Relaxed point defects in HgSe (P3221)

Each is one defect in a periodic cell, named by the atoms that it adds and removes. Nearby atoms may have rearranged, and its site needn't be the most stable one. Unless it was free, the lattice is the bulk crystal's, which may come from another functional.

One Se vacancy (Hg27Se26, charge +2), loosely relaxed in r2SCAN+rVV10:
53
Lattice="6.448 -3.7227 -9.7936 0 7.4455 -9.7936 6.448 3.7227 9.7936" pbc="T T T"
Se 7.504 5.438 -14.765
Hg 5.14 3.749 -13.074
Hg 9.32 3.763 -13.073
Se 7.483 1.946 -11.448
Se 5.342 5.667 -11.444
Se 9.625 5.656 -11.416
Hg 7.296 -1.764 -10.114
Hg 2.854 4.685 -9.912
Hg 9.268 1.215 -9.79
Hg 7.11 4.873 -9.817
Hg 4.947 1.188 -9.733
Hg 11.415 5.004 -9.746
Se 6.555 -0.041 -8.167
Se 4.375 3.702 -8.156
Se 8.652 3.746 -8.161
Se 6.584 7.449 -8.157
Se 10.877 7.454 -8.186
Hg 4.969 -1.272 -6.579
Hg 11.408 2.554 -6.578
Hg 5.009 6.326 -6.573
Hg 9.282 6.318 -6.551
Hg 2.848 2.474 -6.525
Hg 9.295 -0.961 -6.408
Hg 7.143 2.697 -6.429
Hg 0.91 5.445 -6.211
Se 9.601 1.806 -4.971
Se 3.201 5.578 -4.971
Se 5.343 1.808 -4.884
Se 7.477 5.597 -4.886
Se 5.342 9.237 -4.882
Se 9.632 9.239 -4.909
Se 11.608 5.508 -4.846
Hg 7.223 -0.096 -3.294
Hg 0.733 3.727 -3.265
Hg 5.336 3.736 -3.267
Hg 9.448 3.707 -3.265
Hg 2.858 -0.061 -3.233
Hg 7.226 7.525 -3.245
Se 7.44 1.845 -1.654
Se 11.571 1.967 -1.727
Se 9.6 5.628 -1.582
Se 5.325 5.657 -1.64
Se 7.499 9.428 -1.558
Se 3.154 1.827 -1.514
Hg 7.137 4.796 -0.082
Hg 9.244 1.115 0
Hg 4.98 1.12 0.08
Se 4.367 3.717 1.608
Se 8.65 3.708 1.624
Se 6.554 7.474 1.61
Hg 7.119 2.586 3.296
Se 7.489 5.508 4.924
Hg 5.128 3.706 6.528

One Se vacancy (Hg27Se26, charge -2), relaxed in r2SCAN+rVV10:
53
Lattice="6.448 -3.7227 -9.7936 0 7.4455 -9.7936 6.448 3.7227 9.7936" pbc="T T T"
Se 7.492 5.51 -14.638
Hg 5.121 3.644 -13.081
Hg 7.116 -0.019 -13.037
Se 5.305 5.624 -11.481
Se 7.461 1.918 -11.411
Se 9.64 5.655 -11.425
Hg 2.797 4.784 -9.875
Hg 7.075 4.876 -9.835
Hg 11.423 4.894 -9.78
Hg 4.932 1.16 -9.707
Se 6.538 -0.041 -8.17
Se 8.644 3.729 -8.229
Se 6.436 7.436 -8.168
Se 10.799 7.426 -8.159
Se 4.335 3.829 -8.115
Hg 0.967 6.751 -6.833
Hg 7.136 2.519 -6.575
Hg 11.393 2.599 -6.609
Hg 4.976 -1.147 -6.522
Hg 2.803 2.596 -6.507
Hg 4.945 6.326 -6.452
Hg 9.259 6.284 -6.49
Hg 9.25 -1.049 -6.426
Se 9.572 1.81 -5.055
Se 5.332 1.791 -4.96
Se 7.437 5.475 -4.915
Se 9.643 9.219 -4.908
Se 11.693 5.411 -4.847
Se 3.193 5.485 -4.83
Se 5.317 9.273 -4.83
Hg 2.964 0.018 -3.329
Hg 4.957 3.724 -3.299
Hg 9.944 3.73 -3.264
Hg 7.299 7.41 -3.28
Hg 7.291 0.05 -3.246
Hg 2.975 7.406 -3.207
Se 3.236 1.964 -1.742
Se 11.657 2.024 -1.674
Se 7.492 9.385 -1.674
Se 7.458 1.985 -1.605
Se 5.31 5.636 -1.598
Se 9.556 5.652 -1.482
Hg 4.974 1.144 -0.089
Hg 9.241 1.13 -0.009
Hg 2.808 4.84 -0.017
Hg 7.11 4.876 0.007
Hg 1.14 0.785 0.336
Se 4.335 3.583 1.577
Se 6.555 7.437 1.598
Se 8.628 3.702 1.678
Hg 7.067 2.586 3.311
Se 7.468 5.514 4.897
Hg 5.107 3.807 6.549

One Se vacancy (Hg27Se26, charge -1, atomic moments summing to 0.7 μB), relaxed in r2SCAN+rVV10:
53
Lattice="6.448 -3.7227 -9.7936 0 7.4455 -9.7936 6.448 3.7227 9.7936" pbc="T T T"
Se 5.472 1.846 -14.828
Se 7.502 5.475 -14.724
Hg 7.058 0.007 -13.068
Hg 5.179 3.657 -13.126
Se 5.333 5.607 -11.489
Se 7.477 1.919 -11.419
Se 9.616 5.639 -11.434
Hg 2.808 4.776 -9.862
Hg 4.983 1.14 -9.759
Hg 9.227 1.108 -9.786
Hg 7.095 4.845 -9.831
Hg 11.369 4.875 -9.774
Se 8.635 3.721 -8.171
Se 6.477 7.435 -8.166
Se 10.753 7.429 -8.153
Se 6.525 -0.007 -8.122
Se 4.349 3.772 -8.147
Hg 0.933 6.628 -7.033
Hg 4.923 -1.136 -6.533
Hg 2.782 2.622 -6.521
Hg 7.101 2.574 -6.507
Hg 11.44 2.644 -6.529
Hg 4.938 6.365 -6.486
Hg 9.285 -1.04 -6.442
Hg 9.275 6.28 -6.441
Se 9.632 1.823 -4.972
Se 5.3 1.798 -4.904
Se 3.141 5.54 -4.933
Se 9.619 9.245 -4.892
Se 7.467 5.501 -4.847
Se 5.348 9.287 -4.838
Hg 2.949 0.012 -3.275
Hg 7.264 -0.019 -3.302
Hg 4.997 3.734 -3.28
Hg 2.958 7.421 -3.256
Hg 9.667 3.638 -3.191
Hg 7.271 7.445 -3.236
Se 7.466 1.913 -1.668
Se 3.14 1.895 -1.599
Se 11.824 1.932 -1.564
Se 5.283 5.642 -1.618
Se 9.649 5.614 -1.595
Se 7.488 9.403 -1.612
Hg 4.941 1.095 -0.031
Hg 9.257 1.131 -0.047
Hg 7.091 4.86 -0.026
Hg 1.025 0.916 0.458
Se 4.359 3.651 1.6
Se 8.638 3.706 1.614
Se 6.536 7.431 1.575
Hg 7.103 2.607 3.297
Se 7.482 5.521 4.895
Hg 5.174 3.786 6.583

One Hg vacancy (Hg26Se27, charge -2), relaxed in r2SCAN+rVV10:
53
Lattice="6.448 -3.7227 -9.7936 0 7.4455 -9.7936 6.448 3.7227 9.7936" pbc="T T T"
Se 7.468 5.493 -14.706
Hg 5.113 3.713 -13.069
Se 5.35 5.646 -11.454
Se 7.464 1.934 -11.422
Se 9.656 5.666 -11.415
Hg 7.287 4.912 -9.96
Hg 4.994 1.204 -9.852
Hg 9.209 1.154 -9.78
Hg 2.818 4.847 -9.833
Hg 7.06 -2.574 -9.749
Hg 11.368 4.904 -9.747
Se 4.399 3.648 -8.286
Se 6.485 0.008 -8.163
Se 8.667 3.734 -8.152
Se 2.215 7.431 -8.185
Se 6.511 7.409 -8.178
Se 10.849 7.51 -8.053
Hg 7.049 2.604 -6.578
Hg 4.911 6.304 -6.552
Hg 4.994 -1.196 -6.485
Hg 9.207 -1.151 -6.548
Hg 11.436 2.593 -6.522
Hg 9.26 6.342 -6.489
Hg 0.849 6.228 -6.377
Hg 2.878 2.974 -6.323
Se 5.322 1.837 -4.897
Se 9.654 1.773 -4.919
Se 3.198 5.52 -4.899
Se 7.476 5.526 -4.895
Se 11.797 5.503 -4.888
Se 5.331 9.227 -4.918
Se 9.612 9.266 -4.862
Hg 2.972 0.027 -3.25
Hg 7.249 -0.003 -3.327
Hg 9.408 3.691 -3.291
Hg 5.112 3.788 -3.279
Hg 7.21 7.453 -3.263
Hg 0.79 3.708 -3.227
Se 9.601 5.624 -1.682
Se 3.199 1.949 -1.62
Se 7.501 1.874 -1.646
Se 11.764 1.908 -1.626
Se 5.313 5.682 -1.612
Se 7.481 9.382 -1.634
Hg 9.309 0.764 -0.201
Hg 4.975 1.127 -0.012
Hg 7.079 4.806 -0.016
Se 4.334 3.717 1.626
Se 8.649 3.707 1.608
Se 6.527 7.467 1.63
Hg 7.086 2.658 3.272
Se 7.517 5.552 4.885
Hg 5.104 3.673 6.546

One interstitial Se atom (Hg27Se28, charge -2), relaxed in r2SCAN+rVV10:
55
Lattice="6.448 -3.7227 -9.7936 0 7.4455 -9.7936 6.448 3.7227 9.7936" pbc="T T T"
Hg 7.023 2.625 -16.321
Hg 9.287 3.738 -13.121
Hg 5.084 3.644 -12.987
Se 7.265 2.006 -11.58
Se 5.291 5.678 -11.456
Se 9.531 5.641 -11.44
Hg 9.346 1.562 -10.023
Hg 7.089 4.875 -9.849
Hg 4.769 1.177 -9.745
Hg 2.764 4.98 -9.638
Se 8.675 3.67 -8.263
Se 10.781 7.371 -8.262
Se 2.185 7.31 -8.159
Se 6.45 7.415 -8.196
Se 6.347 0.065 -8.113
Se 4.402 3.712 -8.146
Hg 4.819 -1.176 -6.585
Hg 7.181 2.432 -6.584
Hg 9.282 6.181 -6.563
Hg 4.842 6.287 -6.572
Hg 2.829 2.535 -6.534
Hg 11.434 2.771 -6.425
Hg 9.656 -0.891 -6.131
Se 7.547 -1.836 -4.994
Se 7.433 5.399 -4.98
Se 11.69 5.523 -4.957
Se 9.583 8.924 -5.038
Se 5.353 1.775 -4.939
Se 9.594 1.916 -4.868
Se 3.174 5.446 -4.848
Se 5.405 8.907 -4.631
Hg 3.052 -0.209 -3.591
Hg 7.186 -0.006 -3.265
Hg 4.99 3.663 -3.251
Hg 7.295 7.284 -3.263
Hg 0.905 3.674 -3.232
Hg 9.283 3.761 -3.171
Se 3.234 1.68 -2.01
Se 11.729 1.84 -1.701
Se 9.549 5.762 -1.654
Se 7.531 9.259 -1.665
Se 7.404 1.934 -1.62
Se 5.312 5.583 -1.578
Hg 4.88 1.136 -0.061
Hg 0.84 1.519 -0.122
Hg 4.975 8.642 -0.107
Hg 9.232 1.157 -0.045
Hg 6.95 4.824 0.248
Se 2.868 2.964 0.839
Se 8.807 3.683 1.58
Se 6.499 7.509 1.572
Se 5.268 3.9 2.453
Hg 7.209 2.272 3.284
Se 7.439 5.541 4.852
Hg 5.318 3.517 6.622

One interstitial Hg atom (Hg28Se27, charge +2), loosely relaxed in r2SCAN+rVV10:
55
Lattice="6.448 -3.7227 -9.7936 0 7.4455 -9.7936 6.448 3.7227 9.7936" pbc="T T T"
Hg 7.25 2.541 -15.969
Se 7.471 5.472 -14.724
Hg 5.016 3.743 -13.064
Se 7.479 1.924 -11.465
Se 5.328 5.631 -11.391
Se 9.634 5.669 -11.44
Hg 2.875 4.665 -9.961
Hg 5.014 1.134 -9.777
Hg 9.287 1.304 -9.798
Hg 7.142 4.839 -9.819
Hg 11.394 4.883 -9.809
Hg 6.774 -2.572 -9.725
Se 1.864 7.036 -8.393
Se 6.567 -0.063 -8.174
Se 4.388 3.696 -8.166
Se 8.682 3.715 -8.184
Se 10.794 7.422 -8.164
Se 6.544 7.456 -8.202
Hg 7.083 2.606 -6.565
Hg 4.96 6.273 -6.62
Hg 4.946 -1.14 -6.55
Hg 2.82 2.559 -6.545
Hg 11.563 2.849 -6.474
Hg 9.229 6.308 -6.525
Hg 9.418 -0.553 -5.753
Se 9.697 2.047 -4.986
Se 7.437 5.461 -4.952
Se 5.358 1.765 -4.921
Se 3.21 5.551 -4.927
Se 9.641 9.224 -4.921
Se 5.348 9.253 -4.906
Se 11.697 5.501 -4.844
Hg 7.134 -0.057 -3.291
Hg 2.897 -0.033 -3.282
Hg 7.266 7.363 -3.322
Hg 0.922 3.683 -3.244
Hg 5.135 3.651 -3.247
Hg 9.381 3.851 -3.24
Hg 2.984 7.449 -3.248
Se 7.576 1.924 -1.741
Se 11.705 1.987 -1.739
Se 7.512 9.28 -1.723
Se 3.218 1.887 -1.645
Se 5.305 5.601 -1.64
Se 9.642 5.686 -1.546
Hg 5.314 0.987 -0.443
Hg 9.258 1.147 0.005
Hg 7.069 4.846 0.006
Se 6.598 7.497 1.536
Hg 3.283 1.622 1.561
Se 8.661 3.701 1.593
Se 4.344 3.898 1.76
Hg 7.119 2.58 3.243
Se 7.497 5.518 4.88
Hg 5.256 3.653 6.619

Se in place of one Hg atom (Hg26Se28, charge +2), relaxed in r2SCAN+rVV10:
54
Lattice="6.448 -3.7227 -9.7936 0 7.4455 -9.7936 6.448 3.7227 9.7936" pbc="T T T"
Hg 7.007 2.606 -16.411
Hg 5.063 3.751 -13.075
Se 8.522 3.588 -13.035
Se 9.623 5.243 -11.719
Se 5.339 5.654 -11.422
Se 7.53 1.811 -11.311
Hg 2.793 4.954 -9.763
Hg 4.886 1.151 -9.72
Hg 6.999 4.828 -9.715
Se 10.791 7.225 -8.348
Se 6.549 0.039 -8.188
Se 8.678 3.682 -8.223
Se 6.519 7.464 -8.159
Se 2.224 7.467 -8.131
Se 4.356 3.91 -8.045
Hg 4.935 -1.028 -6.567
Hg 9.236 6.256 -6.592
Hg 9.379 -1.114 -6.511
Hg 7.174 2.576 -6.508
Hg 11.414 2.609 -6.516
Hg 2.801 2.707 -6.477
Hg 5.004 6.376 -6.431
Se 7.467 -1.815 -5.023
Se 5.362 1.81 -4.913
Se 9.655 1.838 -4.879
Se 7.503 5.53 -4.899
Se 11.83 5.517 -4.864
Se 9.692 9.228 -4.938
Se 5.372 9.254 -4.887
Se 3.249 5.697 -4.655
Hg 3.023 0.007 -3.319
Hg 7.265 0.037 -3.292
Hg 7.337 7.469 -3.29
Hg 5.198 3.637 -3.171
Hg 0.71 3.663 -3.249
Hg 9.45 3.746 -3.224
Se 3.196 1.904 -1.643
Se 7.503 1.93 -1.642
Se 11.806 1.92 -1.634
Se 5.389 5.628 -1.623
Se 9.661 5.698 -1.609
Se 7.46 9.372 -1.634
Hg 4.981 8.467 -0.112
Hg 0.694 1.13 -0.019
Hg 4.943 1.119 -0.002
Hg 9.202 1.092 0.007
Hg 3.044 4.926 0.015
Hg 7.139 4.872 0.038
Se 8.715 3.713 1.638
Se 6.527 7.435 1.629
Se 4.509 3.707 1.666
Hg 7.121 2.557 3.235
Se 7.526 5.506 4.892
Hg 5.246 3.801 6.436

Se in place of one Hg atom (Hg26Se28, charge +1, atomic moments summing to 0.7 μB), relaxed in r2SCAN+rVV10:
54
Lattice="6.448 -3.7227 -9.7936 0 7.4455 -9.7936 6.448 3.7227 9.7936" pbc="T T T"
Hg 7.138 2.552 -16.318
Hg 7.097 -0.023 -13.083
Hg 5.146 3.755 -13.074
Se 9.066 3.506 -12.875
Se 7.668 1.991 -11.485
Se 9.61 5.492 -11.483
Se 5.334 5.666 -11.428
Hg 2.793 4.885 -9.809
Hg 4.842 1.146 -9.727
Hg 7.021 4.875 -9.721
Se 6.556 0.055 -8.239
Se 4.371 3.714 -8.213
Se 8.661 3.712 -8.187
Se 2.235 7.44 -8.154
Se 10.832 7.414 -8.199
Se 6.479 7.439 -8.131
Hg 4.995 -1.086 -6.573
Hg 9.23 6.364 -6.556
Hg 9.261 -1.117 -6.514
Hg 7.136 2.596 -6.506
Hg 11.424 2.601 -6.529
Hg 2.829 2.693 -6.473
Hg 4.937 6.295 -6.476
Se 7.403 -1.846 -4.979
Se 5.371 1.781 -4.895
Se 9.655 1.807 -4.906
Se 3.193 5.321 -4.931
Se 7.513 5.545 -4.904
Se 11.836 5.51 -4.857
Se 5.308 9.24 -4.86
Se 9.689 9.259 -4.932
Hg 2.989 0.013 -3.29
Hg 7.258 0.018 -3.274
Hg 5.109 3.717 -3.265
Hg 9.424 3.725 -3.278
Hg 7.295 7.484 -3.293
Se 9.632 5.653 -1.654
Se 7.481 9.398 -1.651
Se 3.191 1.936 -1.64
Se 7.498 1.911 -1.619
Se 11.831 1.967 -1.643
Se 5.364 5.654 -1.637
Hg 4.944 1.13 -0.005
Hg 9.209 1.114 0.046
Hg 0.706 1.155 -0.009
Hg 7.113 4.827 -0.007
Hg 2.988 4.942 0.03
Hg 4.955 8.54 -0.025
Se 8.658 3.699 1.649
Se 6.534 7.446 1.624
Se 4.434 3.684 1.675
Hg 7.085 2.554 3.284
Se 7.513 5.491 4.887
Hg 5.202 3.787 6.484

Hg in place of one Se atom (Hg28Se26, charge +2), relaxed in r2SCAN+rVV10:
54
Lattice="6.448 -3.7227 -9.7936 0 7.4455 -9.7936 6.448 3.7227 9.7936" pbc="T T T"
Se 7.517 5.441 -14.764
Hg 5.139 3.747 -13.073
Se 7.476 1.939 -11.451
Se 5.347 5.668 -11.447
Se 9.627 5.65 -11.422
Hg 7.263 -1.956 -10.023
Hg 2.868 4.691 -9.92
Hg 4.955 1.155 -9.761
Hg 9.246 1.193 -9.79
Hg 7.107 4.863 -9.815
Hg 11.405 4.981 -9.748
Se 6.556 -0.036 -8.169
Se 4.375 3.689 -8.163
Se 8.654 3.736 -8.167
Se 6.542 7.454 -8.174
Se 10.866 7.452 -8.182
Hg 2.227 7.469 -8.148
Hg 4.962 -1.233 -6.576
Hg 11.432 2.57 -6.551
Hg 2.83 2.49 -6.537
Hg 4.995 6.334 -6.55
Hg 9.271 6.323 -6.549
Hg 9.332 -0.98 -6.411
Hg 7.135 2.695 -6.442
Hg 0.881 5.567 -6.286
Se 9.614 1.808 -4.966
Se 5.351 1.807 -4.882
Se 3.193 5.54 -4.949
Se 11.629 5.515 -4.857
Se 7.467 5.592 -4.9
Se 5.341 9.238 -4.886
Se 9.633 9.245 -4.915
Hg 7.246 -0.083 -3.309
Hg 0.738 3.724 -3.27
Hg 5.328 3.734 -3.264
Hg 9.457 3.698 -3.271
Hg 2.874 7.463 -3.27
Hg 2.883 -0.044 -3.25
Hg 7.245 7.509 -3.247
Se 7.458 1.848 -1.662
Se 11.608 1.967 -1.72
Se 3.148 1.877 -1.573
Se 9.607 5.607 -1.601
Se 5.323 5.661 -1.644
Se 7.509 9.42 -1.578
Hg 7.124 4.793 -0.083
Hg 4.987 1.14 0.008
Hg 9.246 1.106 -0.005
Se 4.378 3.718 1.589
Se 8.644 3.707 1.614
Se 6.558 7.466 1.602
Hg 7.111 2.601 3.291
Se 7.481 5.512 4.91
Hg 5.116 3.707 6.529

Hg in place of one Se atom (Hg28Se26, charge -2), relaxed in r2SCAN+rVV10:
54
Lattice="6.448 -3.7227 -9.7936 0 7.4455 -9.7936 6.448 3.7227 9.7936" pbc="T T T"
Hg 7.065 2.924 -16.319
Se 7.51 5.525 -14.62
Hg 7.143 -0.012 -13.079
Hg 5.079 3.622 -13.037
Se 5.325 5.628 -11.47
Se 7.46 1.895 -11.412
Se 9.66 5.639 -11.437
Hg 2.895 4.791 -9.89
Hg 7.118 4.896 -9.839
Hg 4.942 1.154 -9.734
Hg 2.779 7.297 -8.27
Se 8.677 3.714 -8.245
Se 10.791 7.422 -8.173
Se 6.542 -0.009 -8.147
Se 4.422 3.708 -8.122
Se 6.627 7.432 -8.145
Hg 7.13 2.511 -6.611
Hg 11.422 2.637 -6.615
Hg 4.994 -1.165 -6.517
Hg 2.856 2.546 -6.497
Hg 5.019 6.263 -6.501
Hg 9.217 6.294 -6.524
Hg 9.271 -1.059 -6.431
Se 9.577 1.779 -5.124
Se 5.373 1.784 -4.929
Se 7.478 5.423 -4.877
Se 9.666 9.199 -4.899
Se 11.591 5.347 -4.771
Se 3.254 5.446 -4.819
Se 5.338 9.243 -4.847
Hg 2.972 0.006 -3.322
Hg 7.334 0.087 -3.26
Hg 4.995 3.699 -3.252
Hg 9.693 3.72 -3.287
Hg 7.31 7.375 -3.266
Hg 3.027 7.388 -3.225
Se 3.246 1.964 -1.751
Se 11.519 2.082 -1.798
Se 7.514 9.363 -1.689
Se 7.451 2.002 -1.6
Se 5.337 5.636 -1.58
Se 9.538 5.662 -1.471
Hg 0.649 1.049 0.034
Hg 5 1.107 -0.043
Hg 9.248 1.143 -0.025
Hg 2.822 4.829 -0.022
Hg 5.028 8.635 -0.015
Hg 7.122 4.902 0.06
Se 4.363 3.576 1.566
Se 6.597 7.481 1.604
Se 8.661 3.693 1.683
Hg 7.107 2.521 3.29
Se 7.469 5.504 4.873
Hg 5.085 3.797 6.496

Hg in place of one Se atom (Hg28Se26, charge -4), loosely relaxed in r2SCAN+rVV10:
54
Lattice="6.448 -3.7227 -9.7936 0 7.4455 -9.7936 6.448 3.7227 9.7936" pbc="T T T"
Hg 6.963 2.839 -16.316
Se 7.494 5.573 -14.599
Hg 7.069 -0.005 -13.082
Hg 5.089 3.665 -13.012
Se 9.637 5.65 -11.455
Se 7.462 1.909 -11.422
Se 5.258 5.617 -11.392
Hg 7.108 4.887 -9.833
Hg 4.951 1.155 -9.707
Hg 2.854 5.093 -9.601
Se 8.697 3.726 -8.254
Se 6.595 -0.038 -8.151
Hg 2.578 7.403 -8.201
Se 10.813 7.444 -8.189
Se 4.523 3.575 -8.088
Se 6.572 7.441 -8.135
Hg 7.143 2.393 -6.657
Hg 11.392 2.581 -6.687
Hg 4.974 6.168 -6.564
Hg 9.225 6.276 -6.579
Hg 5.09 -1.174 -6.433
Hg 2.952 2.471 -6.432
Se 9.549 1.825 -5.065
Se 7.467 5.407 -4.962
Se 5.397 1.746 -4.859
Se 9.656 9.229 -4.893
Se 5.325 9.256 -4.9
Se 3.219 5.433 -4.846
Se 11.571 5.377 -4.73
Hg 7.246 7.382 -3.372
Hg 9.561 3.722 -3.267
Hg 2.885 7.445 -3.322
Hg 2.873 -0.016 -3.233
Hg 7.271 0.073 -3.197
Hg 5.002 3.707 -3.243
Se 11.517 2.082 -1.823
Se 7.479 9.329 -1.77
Se 3.211 2.015 -1.732
Se 5.383 5.718 -1.679
Se 7.406 2.009 -1.544
Se 9.533 5.634 -1.477
Hg 0.61 1.077 -0.054
Hg 2.944 4.969 -0.092
Hg 5.1 8.672 -0.108
Hg 9.227 1.176 0.002
Hg 4.859 1.2 0.104
Hg 7.12 5.039 0.12
Se 4.492 3.835 1.563
Se 6.627 7.551 1.605
Se 8.698 3.709 1.692
Hg 3.028 2.177 3.151
Hg 7.162 2.5 3.284
Se 7.463 5.514 4.869
Hg 5.085 3.782 6.481

Hg in place of one Se atom (Hg28Se26, charge +1, atomic moments summing to 0.6 μB), relaxed in r2SCAN+rVV10:
54
Lattice="6.448 -3.7227 -9.7936 0 7.4455 -9.7936 6.448 3.7227 9.7936" pbc="T T T"
Se 7.524 5.441 -14.741
Hg 5.154 3.716 -13.078
Se 5.353 5.653 -11.464
Se 7.479 1.935 -11.436
Se 9.647 5.667 -11.425
Hg 7.233 -2.082 -9.997
Hg 2.841 4.724 -9.914
Hg 9.253 1.175 -9.791
Hg 7.119 4.872 -9.829
Hg 11.412 4.935 -9.761
Hg 4.951 1.194 -9.745
Se 4.362 3.735 -8.164
Se 8.672 3.749 -8.187
Se 6.486 7.446 -8.171
Se 10.881 7.442 -8.169
Se 6.541 0.038 -8.137
Hg 2.002 7.472 -8.149
Hg 4.968 -1.187 -6.561
Hg 11.426 2.547 -6.567
Hg 2.831 2.526 -6.533
Hg 7.133 2.636 -6.511
Hg 4.971 6.334 -6.502
Hg 9.286 6.325 -6.528
Hg 9.321 -0.995 -6.413
Hg 0.867 5.736 -6.338
Se 9.599 1.81 -4.98
Se 5.359 1.801 -4.911
Se 7.484 5.56 -4.9
Se 9.65 9.222 -4.917
Se 5.347 9.257 -4.868
Se 3.25 5.493 -4.847
Se 11.659 5.457 -4.83
Hg 2.951 -0.018 -3.303
Hg 7.258 -0.05 -3.318
Hg 0.724 3.727 -3.273
Hg 9.442 3.699 -3.266
Hg 5.215 3.691 -3.234
Hg 2.937 7.444 -3.234
Hg 7.266 7.471 -3.244
Se 3.229 1.929 -1.687
Se 11.611 2.031 -1.747
Se 7.483 1.861 -1.647
Se 5.339 5.642 -1.621
Se 9.6 5.618 -1.59
Se 7.51 9.424 -1.618
Hg 4.955 1.118 -0.026
Hg 9.274 1.104 -0.003
Hg 7.131 4.808 -0.041
Se 4.373 3.688 1.591
Se 8.663 3.691 1.632
Se 6.551 7.414 1.587
Hg 7.114 2.593 3.298
Se 7.487 5.515 4.9
Hg 5.128 3.744 6.534

Hg in place of one Se atom (Hg28Se26, charge -1, atomic moments summing to 0.6 μB), relaxed in r2SCAN+rVV10:
54
Lattice="6.448 -3.7227 -9.7936 0 7.4455 -9.7936 6.448 3.7227 9.7936" pbc="T T T"
Hg 7.106 2.65 -16.281
Se 7.51 5.474 -14.651
Hg 5.09 3.644 -13.034
Se 5.333 5.631 -11.46
Se 7.474 1.904 -11.411
Se 9.663 5.64 -11.427
Hg 2.847 4.782 -9.888
Hg 7.117 4.884 -9.832
Hg 4.959 1.138 -9.737
Se 6.554 -0.029 -8.153
Se 8.686 3.726 -8.231
Hg 2.55 7.429 -8.233
Se 6.56 7.43 -8.157
Se 10.861 7.423 -8.181
Se 4.369 3.755 -8.142
Hg 7.14 2.558 -6.597
Hg 11.428 2.603 -6.584
Hg 5.004 -1.19 -6.521
Hg 2.83 2.554 -6.514
Hg 4.941 6.33 -6.517
Hg 9.282 6.299 -6.523
Hg 9.279 -1.065 -6.419
Se 5.382 1.78 -4.961
Se 9.59 1.816 -5.038
Se 7.478 5.495 -4.904
Se 9.67 9.199 -4.898
Se 3.273 5.449 -4.8
Se 11.617 5.373 -4.769
Se 5.345 9.245 -4.844
Hg 3 0.012 -3.332
Hg 7.305 0.027 -3.283
Hg 0.732 3.733 -3.294
Hg 5.076 3.705 -3.292
Hg 9.538 3.747 -3.294
Hg 3.026 7.388 -3.205
Hg 7.293 7.414 -3.249
Se 3.292 1.979 -1.771
Se 11.575 2.058 -1.768
Se 7.514 9.4 -1.658
Se 7.469 1.932 -1.616
Se 5.36 5.612 -1.591
Se 9.556 5.624 -1.492
Hg 0.697 1.211 -0.114
Hg 4.957 1.11 -0.023
Hg 9.287 1.125 -0.025
Hg 2.831 4.833 -0.019
Hg 7.121 4.839 0.049
Hg 5.006 8.602 -0.004
Se 4.364 3.617 1.603
Se 6.574 7.418 1.592
Se 8.677 3.672 1.68
Hg 7.118 2.54 3.306
Se 7.479 5.505 4.893
Hg 5.075 3.788 6.504

Hg in place of one Se atom (Hg28Se26, charge -3, atomic moments summing to 0.6 μB), relaxed in r2SCAN+rVV10:
54
Lattice="6.448 -3.7227 -9.7936 0 7.4455 -9.7936 6.448 3.7227 9.7936" pbc="T T T"
Hg 7.011 2.796 -16.39
Se 7.47 5.484 -14.64
Hg 7.098 0.011 -13.09
Hg 5.099 3.649 -13.03
Se 7.456 1.907 -11.41
Se 5.29 5.633 -11.434
Se 9.629 5.651 -11.449
Hg 7.107 4.906 -9.826
Hg 2.876 4.967 -9.769
Hg 4.95 1.163 -9.715
Se 8.686 3.727 -8.247
Hg 2.691 7.448 -8.22
Se 10.805 7.435 -8.182
Se 6.566 -0.019 -8.144
Se 4.428 3.689 -8.108
Se 6.614 7.439 -8.135
Hg 7.146 2.463 -6.63
Hg 11.4 2.577 -6.626
Hg 5.031 -1.168 -6.477
Hg 2.89 2.493 -6.473
Hg 4.955 6.269 -6.543
Hg 9.214 6.296 -6.547
Se 9.544 1.805 -5.065
Se 5.376 1.768 -4.919
Se 7.469 5.45 -4.901
Se 9.651 9.224 -4.883
Se 5.333 9.257 -4.851
Se 3.228 5.444 -4.831
Se 11.582 5.363 -4.752
Hg 2.94 0.023 -3.288
Hg 7.316 0.052 -3.278
Hg 5.001 3.716 -3.284
Hg 9.613 3.753 -3.285
Hg 7.285 7.398 -3.262
Hg 2.95 7.395 -3.242
Se 11.521 2.097 -1.798
Se 3.241 2.01 -1.746
Se 7.479 9.396 -1.681
Se 7.427 1.974 -1.6
Se 5.356 5.662 -1.63
Se 9.535 5.658 -1.465
Hg 2.898 4.908 -0.057
Hg 0.626 1.063 -0.034
Hg 4.958 1.168 0.015
Hg 9.238 1.158 -0.021
Hg 5.025 8.647 -0.043
Hg 7.121 4.941 0.08
Se 4.427 3.701 1.58
Se 6.579 7.468 1.592
Se 8.682 3.687 1.686
Hg 2.935 2.393 3.285
Hg 7.143 2.505 3.305
Se 7.454 5.511 4.88
Hg 5.063 3.812 6.488
